Relaxed structures from a DFT study of the reaction SiHCl3(g) → SiCl3* + H* (dissociative adsorption; SiCl3 goes to the Ge atom and H to the Si atom) at the two atoms of one dimer (bare Si and bare Ge) on clean Si(001)-2×1

They can include metastable forms and reference structures, such as a clean host or a free molecule. Learned potentials proposed many of the starting structures, and made any amorphous part.

A slab (Cl3GeH33Si112), relaxed in r2SCAN+rVV10 with the first 64 atoms held:
149
Lattice="15.3748 0 0 0 15.3748 0 0 0 25" pbc="T T F"
H 1.922 0.789 6
H 5.766 0.789 6
H 9.609 0.789 6
H 13.453 0.789 6
H 1.922 3.055 6
H 5.766 3.055 6
H 9.609 3.055 6
H 13.453 3.055 6
H 1.922 4.633 6
H 5.766 4.633 6
H 9.609 4.633 6
H 13.453 4.633 6
H 1.922 6.899 6
H 5.766 6.899 6
H 9.609 6.899 6
H 13.453 6.899 6
H 1.922 8.476 6
H 5.766 8.476 6
H 9.609 8.476 6
H 13.453 8.476 6
H 1.922 10.742 6
H 5.766 10.742 6
H 9.609 10.742 6
H 13.453 10.742 6
H 1.922 12.32 6
H 5.766 12.32 6
H 9.609 12.32 6
H 13.453 12.32 6
H 1.922 14.586 6
H 5.766 14.586 6
H 9.609 14.586 6
H 13.453 14.586 6
Si 1.922 1.922 6.968
Si 5.766 1.922 6.968
Si 9.609 1.922 6.968
Si 13.453 1.922 6.968
Si 1.922 5.766 6.968
Si 5.766 5.766 6.968
Si 9.609 5.766 6.968
Si 13.453 5.766 6.968
Si 1.922 9.609 6.968
Si 5.766 9.609 6.968
Si 9.609 9.609 6.968
Si 13.453 9.609 6.968
Si 1.922 13.453 6.968
Si 5.766 13.453 6.968
Si 9.609 13.453 6.968
Si 13.453 13.453 6.968
Si 0 1.922 8.327
Si 3.844 1.922 8.327
Si 7.687 1.922 8.327
Si 11.531 1.922 8.327
Si 0 5.766 8.327
Si 3.844 5.766 8.327
Si 7.687 5.766 8.327
Si 11.531 5.766 8.327
Si 0 9.609 8.327
Si 3.844 9.609 8.327
Si 7.687 9.609 8.327
Si 11.531 9.609 8.327
Si 0 13.453 8.327
Si 3.844 13.453 8.327
Si 7.687 13.453 8.327
Si 11.531 13.453 8.327
Si 3.91 0 9.682
Si 7.673 0 9.685
Si 11.596 0 9.682
Si 15.359 0 9.685
Si 3.859 3.843 9.684
Si 7.627 3.845 9.685
Si 11.546 3.844 9.687
Si 15.31 3.843 9.681
Si 3.906 7.687 9.68
Si 7.671 7.687 9.684
Si 11.596 7.687 9.681
Si 15.358 7.687 9.685
Si 3.859 11.532 9.684
Si 7.627 11.53 9.685
Si 11.546 11.531 9.687
Si 15.31 11.532 9.68
Si 1.955 0 10.939
Si 9.642 0 10.94
Si 1.889 3.843 10.939
Si 1.953 7.688 10.94
Si 9.641 7.687 10.936
Si 1.889 11.532 10.939
Si 9.58 3.849 10.952
Si 9.58 11.525 10.952
Si 5.797 0 11.141
Si 13.483 0 11.142
Si 5.736 3.843 11.138
Si 13.425 3.841 11.14
Si 5.792 7.688 11.137
Si 13.481 7.688 11.141
Si 5.736 11.532 11.138
Si 13.425 11.534 11.139
Si 1.923 1.921 12.267
Si 9.611 1.92 12.272
Si 1.919 5.764 12.266
Si 9.614 5.776 12.275
Si 1.919 9.611 12.266
Si 9.614 9.598 12.275
Si 1.923 13.453 12.266
Si 9.611 13.454 12.272
Si 5.768 1.923 12.548
Si 5.761 5.765 12.543
Si 13.446 5.761 12.545
Si 5.761 9.61 12.543
Si 13.446 9.614 12.544
Si 5.768 13.452 12.549
Si 13.453 1.92 12.552
Si 13.453 13.455 12.553
Si 3.741 1.816 13.801
Si 11.427 1.81 13.809
Si 0.108 2.025 13.804
Si 7.793 2.031 13.805
Si 0.099 5.653 13.796
Si 7.791 5.666 13.784
Si 3.736 5.873 13.801
Si 11.429 5.875 13.809
Si 3.736 9.505 13.801
Si 11.43 9.502 13.81
Si 0.099 9.722 13.797
Si 7.792 9.707 13.784
Si 0.109 13.348 13.803
Si 7.793 13.342 13.805
Si 3.74 13.56 13.801
Si 11.426 13.567 13.809
Si 1.003 -0.001 14.536
Si 8.67 -0.001 14.543
Si 2.857 3.844 14.537
Si 10.543 3.846 14.512
Si 0.975 7.687 14.522
Si 2.856 11.533 14.538
Si 10.542 11.53 14.513
Si 8.608 7.686 14.629
Si 8.325 3.855 15.247
Si 3.194 7.689 15.247
Si 8.324 11.517 15.248
Si 3.228 0.001 15.262
Si 10.894 0.001 15.268
Si 0.632 3.843 15.257
Si 0.631 11.531 15.259
Ge 10.951 7.688 15.423
H 7.735 7.693 16.337
Si 6.976 7.672 17.646
Cl 5.841 6.005 17.652
Cl 5.849 9.343 17.707
Cl 8.343 7.643 19.125

A slab (Cl3GeH33Si112), relaxed in r2SCAN+rVV10 with the first 64 atoms held:
149
Lattice="15.3748 0 0 0 15.3748 0 0 0 25" pbc="T T F"
H 1.922 0.789 6
H 5.766 0.789 6
H 9.609 0.789 6
H 13.453 0.789 6
H 1.922 3.055 6
H 5.766 3.055 6
H 9.609 3.055 6
H 13.453 3.055 6
H 1.922 4.633 6
H 5.766 4.633 6
H 9.609 4.633 6
H 13.453 4.633 6
H 1.922 6.899 6
H 5.766 6.899 6
H 9.609 6.899 6
H 13.453 6.899 6
H 1.922 8.476 6
H 5.766 8.476 6
H 9.609 8.476 6
H 13.453 8.476 6
H 1.922 10.742 6
H 5.766 10.742 6
H 9.609 10.742 6
H 13.453 10.742 6
H 1.922 12.32 6
H 5.766 12.32 6
H 9.609 12.32 6
H 13.453 12.32 6
H 1.922 14.586 6
H 5.766 14.586 6
H 9.609 14.586 6
H 13.453 14.586 6
Si 1.922 1.922 6.968
Si 5.766 1.922 6.968
Si 9.609 1.922 6.968
Si 13.453 1.922 6.968
Si 1.922 5.766 6.968
Si 5.766 5.766 6.968
Si 9.609 5.766 6.968
Si 13.453 5.766 6.968
Si 1.922 9.609 6.968
Si 5.766 9.609 6.968
Si 9.609 9.609 6.968
Si 13.453 9.609 6.968
Si 1.922 13.453 6.968
Si 5.766 13.453 6.968
Si 9.609 13.453 6.968
Si 13.453 13.453 6.968
Si 0 1.922 8.327
Si 3.844 1.922 8.327
Si 7.687 1.922 8.327
Si 11.531 1.922 8.327
Si 0 5.766 8.327
Si 3.844 5.766 8.327
Si 7.687 5.766 8.327
Si 11.531 5.766 8.327
Si 0 9.609 8.327
Si 3.844 9.609 8.327
Si 7.687 9.609 8.327
Si 11.531 9.609 8.327
Si 0 13.453 8.327
Si 3.844 13.453 8.327
Si 7.687 13.453 8.327
Si 11.531 13.453 8.327
Si 3.907 0 9.68
Si 7.672 0 9.684
Si 11.597 0 9.681
Si 15.358 0 9.685
Si 3.859 3.844 9.684
Si 7.628 3.845 9.685
Si 11.546 3.844 9.688
Si 15.31 3.843 9.681
Si 3.907 7.687 9.68
Si 7.671 7.687 9.684
Si 11.596 7.687 9.681
Si 15.357 7.687 9.686
Si 3.859 11.531 9.684
Si 7.628 11.529 9.685
Si 11.546 11.531 9.688
Si 15.31 11.532 9.68
Si 1.954 0 10.939
Si 9.643 0 10.936
Si 1.889 3.843 10.939
Si 1.953 7.688 10.939
Si 9.641 7.687 10.938
Si 1.89 11.531 10.939
Si 9.58 3.852 10.954
Si 9.58 11.524 10.953
Si 5.793 0 11.138
Si 13.482 0 11.143
Si 5.736 3.844 11.139
Si 13.426 3.841 11.14
Si 5.792 7.687 11.138
Si 13.481 7.688 11.143
Si 5.736 11.531 11.138
Si 13.426 11.534 11.14
Si 1.922 1.921 12.267
Si 9.612 1.919 12.268
Si 1.92 5.765 12.266
Si 9.614 5.778 12.279
Si 1.921 9.61 12.267
Si 9.616 9.597 12.278
Si 1.922 13.453 12.266
Si 9.612 13.456 12.267
Si 5.763 1.921 12.544
Si 5.762 5.766 12.546
Si 13.449 5.761 12.547
Si 5.761 9.608 12.545
Si 13.449 9.614 12.546
Si 5.763 13.453 12.545
Si 13.451 1.92 12.553
Si 13.451 13.454 12.554
Si 3.738 1.815 13.801
Si 11.423 1.811 13.809
Si 0.107 2.026 13.804
Si 7.79 2.025 13.794
Si 0.103 5.656 13.799
Si 7.792 5.669 13.79
Si 3.736 5.873 13.801
Si 11.431 5.872 13.812
Si 3.737 9.503 13.802
Si 11.432 9.505 13.812
Si 0.103 9.719 13.8
Si 7.793 9.704 13.787
Si 0.108 13.346 13.803
Si 7.79 13.348 13.794
Si 3.737 13.561 13.8
Si 11.423 13.566 13.809
Si 1 -0.001 14.536
Si 8.67 -0.001 14.538
Si 2.852 3.843 14.536
Si 10.539 3.846 14.519
Si 0.984 7.687 14.531
Si 2.851 11.532 14.535
Si 10.539 11.531 14.519
Si 8.613 7.687 14.646
Si 8.315 3.845 15.238
Si 8.314 11.527 15.236
Si 3.225 0 15.264
Si 10.892 0.001 15.268
Si 0.629 3.843 15.262
Si 3.208 7.688 15.257
Si 0.628 11.531 15.265
Ge 10.964 7.688 15.419
H 7.729 7.709 16.362
Si 7.767 7.707 17.88
Cl 8.702 6.026 18.476
Cl 5.841 7.737 18.476
Cl 8.756 9.356 18.482

A slab (Cl3GeH33Si112), relaxed in r2SCAN+rVV10 with the first 64 atoms held:
149
Lattice="15.3748 0 0 0 15.3748 0 0 0 25" pbc="T T F"
H 1.922 0.789 6
H 5.766 0.789 6
H 9.609 0.789 6
H 13.453 0.789 6
H 1.922 3.055 6
H 5.766 3.055 6
H 9.609 3.055 6
H 13.453 3.055 6
H 1.922 4.633 6
H 5.766 4.633 6
H 9.609 4.633 6
H 13.453 4.633 6
H 1.922 6.899 6
H 5.766 6.899 6
H 9.609 6.899 6
H 13.453 6.899 6
H 1.922 8.476 6
H 5.766 8.476 6
H 9.609 8.476 6
H 13.453 8.476 6
H 1.922 10.742 6
H 5.766 10.742 6
H 9.609 10.742 6
H 13.453 10.742 6
H 1.922 12.32 6
H 5.766 12.32 6
H 9.609 12.32 6
H 13.453 12.32 6
H 1.922 14.586 6
H 5.766 14.586 6
H 9.609 14.586 6
H 13.453 14.586 6
Si 1.922 1.922 6.968
Si 5.766 1.922 6.968
Si 9.609 1.922 6.968
Si 13.453 1.922 6.968
Si 1.922 5.766 6.968
Si 5.766 5.766 6.968
Si 9.609 5.766 6.968
Si 13.453 5.766 6.968
Si 1.922 9.609 6.968
Si 5.766 9.609 6.968
Si 9.609 9.609 6.968
Si 13.453 9.609 6.968
Si 1.922 13.453 6.968
Si 5.766 13.453 6.968
Si 9.609 13.453 6.968
Si 13.453 13.453 6.968
Si 0 1.922 8.327
Si 3.844 1.922 8.327
Si 7.687 1.922 8.327
Si 11.531 1.922 8.327
Si 0 5.766 8.327
Si 3.844 5.766 8.327
Si 7.687 5.766 8.327
Si 11.531 5.766 8.327
Si 0 9.609 8.327
Si 3.844 9.609 8.327
Si 7.687 9.609 8.327
Si 11.531 9.609 8.327
Si 0 13.453 8.327
Si 3.844 13.453 8.327
Si 7.687 13.453 8.327
Si 11.531 13.453 8.327
Si 3.909 0 9.68
Si 7.673 0.001 9.684
Si 11.595 0 9.683
Si 15.358 0 9.686
Si 3.86 3.844 9.683
Si 7.628 3.845 9.685
Si 11.547 3.845 9.689
Si 15.311 3.842 9.681
Si 3.906 7.688 9.68
Si 7.669 7.687 9.683
Si 11.595 7.688 9.683
Si 15.357 7.687 9.685
Si 3.858 11.531 9.684
Si 7.624 11.53 9.682
Si 11.544 11.529 9.689
Si 15.31 11.532 9.68
Si 1.955 0 10.938
Si 1.891 3.844 10.939
Si 1.953 7.688 10.939
Si 9.636 7.686 10.937
Si 1.889 11.532 10.938
Si 9.574 11.521 10.95
Si 9.64 15.373 10.942
Si 9.58 3.849 10.954
Si 5.795 0 11.139
Si 13.482 0 11.145
Si 5.737 3.844 11.137
Si 13.427 3.839 11.142
Si 5.792 7.69 11.136
Si 13.481 7.686 11.143
Si 5.736 11.532 11.136
Si 13.426 11.533 11.139
Si 1.928 1.922 12.265
Si 9.614 1.92 12.274
Si 1.924 5.766 12.265
Si 9.619 5.778 12.278
Si 1.919 9.61 12.266
Si 9.61 9.593 12.275
Si 1.924 13.453 12.265
Si 9.611 13.451 12.266
Si 5.768 1.923 12.545
Si 5.763 5.768 12.54
Si 13.456 5.76 12.549
Si 5.765 9.612 12.543
Si 13.452 9.613 12.546
Si 5.769 13.452 12.545
Si 13.454 1.92 12.556
Si 13.452 13.453 12.553
Si 3.745 1.815 13.801
Si 11.427 1.805 13.817
Si 0.114 2.027 13.801
Si 7.792 2.03 13.801
Si 0.11 5.657 13.801
Si 7.785 5.679 13.796
Si 3.741 5.876 13.799
Si 11.438 5.864 13.81
Si 3.738 9.506 13.797
Si 11.421 9.51 13.786
Si 0.103 9.717 13.803
Si 7.783 9.72 13.808
Si 0.11 13.346 13.802
Si 7.795 13.343 13.798
Si 3.742 13.56 13.799
Si 11.414 13.556 13.791
Si 1.001 -0.001 14.537
Si 2.864 3.845 14.536
Si 10.54 3.84 14.526
Si 0.993 7.688 14.534
Si 2.855 11.534 14.537
Si 8.67 15.372 14.535
Si 8.655 7.7 14.555
Si 10.591 11.528 14.62
Si 8.315 3.855 15.244
Si 3.228 -0.001 15.26
Si 0.64 3.843 15.257
Si 3.218 7.692 15.257
Si 0.63 11.531 15.262
Si 8.302 11.536 15.277
Si 10.89 15.36 15.261
Ge 10.955 7.693 15.391
Cl 11.873 11.507 17.005
H 9.644 9.729 17.505
Si 10.528 10.584 18.299
Cl 9.506 12.028 19.27
Cl 11.629 9.494 19.597
